Relaxed structures: Pnma YScO3(100) on Pm-3m SrTiO3(110)

1 cell of YScO3(100) on 2 of SrTiO3(110), with [001] along [1-10]; the film is strained by +1.9% and −1.1% in the plane and −0.2% along its normal. The learned potential PET-MAD placed the film on the substrate, for up to three pairs of terminations. DFT then relaxed up to 6 Å on each side of the interface, with the rest of the substrate held and the rest of the film rigid, and the same atoms of each slab alone.

The interface (84 O, 14 Sc, 14 Sr, 14 Ti and 14 Y atoms), relaxed in r2SCAN+rVV10:
140
Lattice="0 5.5182 0 -7.804 0 0 0 0 51.84" pbc="T T F"
O -5.85 4.438 6.802
O -1.948 4.438 6.802
O -7.802 2.602 7.707
O -3.9 2.602 7.707
Ti -5.852 3.034 7.83
Ti -1.95 3.034 7.83
Sr -7.802 0.075 7.884
Sr -3.901 0.075 7.884
O -5.852 1.203 9.12
O -1.95 1.203 9.12
O -5.854 3.964 9.38
O -1.952 3.964 9.38
Ti -5.851 0.065 10.607
Ti -1.949 0.065 10.607
O -3.902 5.502 10.615
O 0 5.502 10.615
Sr -7.803 2.793 10.654
Sr -3.901 2.793 10.654
O -5.853 1.38 12
O -1.951 1.38 12
O -5.853 4.139 12
O -1.951 4.139 12
Sr -3.902 0 13.38
Sr 0 0 13.38
Ti -5.853 2.759 13.38
O -3.902 2.759 13.38
Ti -1.951 2.759 13.38
O 0 2.759 13.38
O -5.853 1.38 14.759
O -1.951 1.38 14.759
O -5.853 4.139 14.759
O -1.951 4.139 14.759
Ti -5.853 0 16.139
O -3.902 0 16.139
Ti -1.951 0 16.139
O 0 0 16.139
Sr -3.902 2.759 16.139
Sr 0 2.759 16.139
O -5.853 1.38 17.519
O -1.951 1.38 17.519
O -5.853 4.139 17.519
O -1.951 4.139 17.519
Sr -3.902 0 18.898
Sr 0 0 18.898
Ti -5.853 2.759 18.898
O -3.902 2.759 18.898
Ti -1.951 2.759 18.898
O 0 2.759 18.898
O -5.88 4.18 20.229
O -1.919 4.179 20.23
O -5.798 1.414 20.317
O -2.002 1.413 20.317
O -7.799 0.12 21.615
Sr -0.007 2.739 21.612
Sr -3.909 2.751 21.665
O -3.898 5.395 21.671
Ti -5.857 5.505 21.654
Ti -1.977 5.503 21.655
O -6.009 4.034 22.928
O -1.791 4.039 22.929
O -5.739 1.284 23.132
O -2.06 1.289 23.133
Sr -0.005 5.506 24.197
O -3.9 3.037 24.31
Ti -5.832 2.801 24.437
Ti -1.991 2.802 24.437
Sr -3.907 0.052 24.461
O -7.8 2.406 24.529
O -6.248 4.244 25.59
O -1.554 4.239 25.593
O -5.494 1.689 26.046
O -2.31 1.686 26.046
Y -0.001 2.806 26.866
O -3.903 4.802 26.971
Sc -5.818 5.469 27.215
Sc -1.988 5.468 27.213
O -0.001 0.637 27.436
Y -3.904 2.663 27.472
O -6.389 3.803 28.322
O -1.415 3.804 28.323
O -5.332 1.048 28.914
O -2.472 1.046 28.915
O -3.902 3.438 29.666
Y -0.003 5.38 29.669
Sc -5.848 2.729 30.027
Sc -1.956 2.728 30.023
O 0 2.002 30.334
Y -3.904 0.054 30.354
O -6.373 4.429 31.12
O -1.438 4.428 31.12
O -5.329 1.665 31.763
O -2.461 1.665 31.767
Y -0.009 2.809 32.511
O -3.908 4.76 32.534
Sc -5.856 5.48 32.863
Sc -1.953 5.478 32.862
O -0.001 0.676 33.191
Y -3.896 2.632 33.21
O -6.38 3.775 33.959
O -1.445 3.771 33.955
O -5.347 1.013 34.62
O -2.478 1.013 34.617
O -3.902 3.434 35.385
Y -7.799 5.387 35.367
Sc -5.855 2.718 35.713
Sc -1.951 2.717 35.712
O -0.004 2 36.041
Y -3.912 0.05 36.063
O -6.363 4.424 36.809
O -1.424 4.421 36.814
O -5.329 1.665 37.467
O -2.461 1.665 37.471
Y -0.009 2.809 38.215
O -3.908 4.76 38.238
Sc -5.856 5.48 38.567
Sc -1.953 5.478 38.566
O -0.001 0.676 38.895
Y -3.896 2.632 38.914
O -6.38 3.775 39.663
O -1.445 3.771 39.659
O -5.332 1.034 40.28
O -2.476 1.035 40.279
Y -0.002 5.385 41.04
O -3.906 3.411 41.173
Sc -5.876 2.686 41.415
Sc -1.934 2.686 41.419
Y -3.905 0.103 41.778
O -0.004 1.985 41.782
O -6.346 4.445 42.44
O -1.465 4.446 42.438
O -5.334 1.556 43.11
O -2.478 1.557 43.109
O -3.904 4.946 44.02
Y -0.001 2.624 44.057
Sc -5.972 5.287 44.194
Sc -1.836 5.287 44.193
Y -3.906 2.819 44.357
O -0.002 0.549 44.628
O -5.997 3.469 45.047
O -1.813 3.467 45.041

The strained slab of Pnma YScO3(100) alone (42 O, 14 Sc and 14 Y atoms), relaxed in r2SCAN+rVV10:
70
Lattice="0 5.5182 0 -7.804 0 0 0 0 32" pbc="T T F"
O -5.706 1.953 6.675
O -2.097 1.953 6.672
O -3.903 4.872 7.081
Y 0 2.606 7.352
Sc -5.733 0.136 7.522
Sc -2.073 0.137 7.521
O -0.001 0.471 7.68
Y -3.901 2.801 7.664
O -6.373 3.875 8.597
O -1.435 3.875 8.595
O -5.37 0.984 9.279
O -2.444 0.988 9.275
O -3.904 3.45 9.932
Y 0 5.333 9.93
Sc -5.835 2.746 10.296
Sc -1.972 2.747 10.293
O -0.002 2.022 10.521
Y -3.905 0.048 10.683
O -6.379 4.399 11.429
O -1.431 4.399 11.429
O -5.329 1.661 12.05
O -2.461 1.661 12.053
Y -0.009 2.805 12.798
O -3.908 4.757 12.821
Sc -5.856 5.476 13.149
Sc -1.953 5.474 13.149
O -0.001 0.672 13.478
Y -3.897 2.628 13.497
O -6.38 3.772 14.246
O -1.445 3.768 14.242
O -5.347 1.01 14.907
O -2.479 1.009 14.904
O -3.902 3.43 15.672
Y -7.799 5.384 15.653
Sc -5.855 2.714 16
Sc -1.952 2.713 15.999
Y -3.912 0.046 16.35
O -0.005 1.996 16.328
O -6.363 4.421 17.096
O -1.424 4.417 17.101
O -5.329 1.661 17.754
O -2.461 1.661 17.757
Y -0.009 2.805 18.502
O -3.908 4.757 18.525
Sc -5.856 5.476 18.853
Sc -1.953 5.474 18.853
O -0.001 0.672 19.182
Y -3.897 2.628 19.201
O -6.38 3.772 19.95
O -1.445 3.768 19.946
O -5.332 1.031 20.567
O -2.477 1.031 20.566
Y -0.002 5.381 21.327
O -3.907 3.407 21.46
Sc -5.877 2.682 21.702
Sc -1.935 2.682 21.706
Y -3.905 0.099 22.065
O -0.004 1.982 22.069
O -6.347 4.441 22.727
O -1.465 4.442 22.725
O -5.334 1.552 23.397
O -2.479 1.553 23.396
Y -0.002 2.62 24.344
O -3.905 4.942 24.306
Sc -5.972 5.283 24.481
Sc -1.837 5.283 24.48
Y -3.906 2.815 24.644
O -0.002 0.545 24.915
O -5.998 3.465 25.334
O -1.813 3.463 25.328
